Relaxed crystal structures

CsF (Fm-3m), relaxed in PBE:
{"group": "Fm-3m", "cell": {"a": 6.117}, "sites": [["Cs", "4a", 0, 0, 0], ["F", "4b", 0.5, 0.5, 0.5]]}

CsF (Pm-3m), relaxed in PBE:
{"group": "Pm-3m", "cell": {"a": 3.702}, "sites": [["Cs", "1a", 0, 0, 0], ["F", "1b", 0.5, 0.5, 0.5]]}

Cs3YF6 (Fm-3m), relaxed in PBE:
{"group": "Fm-3m", "cell": {"a": 10.072}, "sites": [["Y", "4a", 0, 0, 0], ["Cs", "4b", 0.5, 0.5, 0.5], ["Cs", "8c", 0.25, 0.25, 0.25], ["F", "24e", 0.2167, 0, 0]]}

Cs3AlF6 (Fm-3m), relaxed in PBE:
{"group": "Fm-3m", "cell": {"a": 9.422}, "sites": [["Al", "4a", 0, 0, 0], ["Cs", "4b", 0.5, 0.5, 0.5], ["Cs", "8c", 0.25, 0.25, 0.25], ["F", "24e", 0.1961, 0, 0]]}

CsLiF2 (Fd-3m), relaxed in PBE:
{"group": "Fd-3m", "origin": 2, "cell": {"a": 8.436}, "sites": [["Li", "8a", 0.125, 0.125, 0.125], ["Cs", "8b", 0.375, 0.375, 0.375], ["F", "16c", 0, 0, 0]]}

Cs2CaF4 (I4/mmm), relaxed in PBE:
{"group": "I4/mmm", "cell": {"a": 4.56, "c": 15.085}, "sites": [["Ca", "2a", 0, 0, 0], ["Cs", "4e", 0, 0, 0.3509], ["F", "4c", 0, 0.5, 0], ["F", "4e", 0, 0, 0.151]]}

Cs2BeF4 (F-43m), relaxed in PBE:
{"group": "F-43m", "cell": {"a": 8.302}, "sites": [["Be", "4a", 0, 0, 0], ["Cs", "4b", 0.5, 0.5, 0.5], ["Cs", "4d", 0.75, 0.75, 0.75], ["F", "16e", 0.1087, 0.1087, 0.1087]]}

Cs2BeF4 (Fd-3m), relaxed in PBE:
{"group": "Fd-3m", "origin": 2, "cell": {"a": 10.431}, "sites": [["Be", "8a", 0.125, 0.125, 0.125], ["Cs", "16d", 0.5, 0.5, 0.5], ["F", "32e", 0.2138, 0.2138, 0.2138]]}

Cs3ScF6 (Fm-3m), relaxed in PBE:
{"group": "Fm-3m", "cell": {"a": 9.777}, "sites": [["Sc", "4a", 0, 0, 0], ["Cs", "4b", 0.5, 0.5, 0.5], ["Cs", "8c", 0.25, 0.25, 0.25], ["F", "24e", 0.2085, 0, 0]]}

Cs3GaF6 (Fm-3m), relaxed in PBE:
{"group": "Fm-3m", "cell": {"a": 9.565}, "sites": [["Ga", "4a", 0, 0, 0], ["Cs", "4b", 0.5, 0.5, 0.5], ["Cs", "8c", 0.25, 0.25, 0.25], ["F", "24e", 0.2024, 0, 0]]}
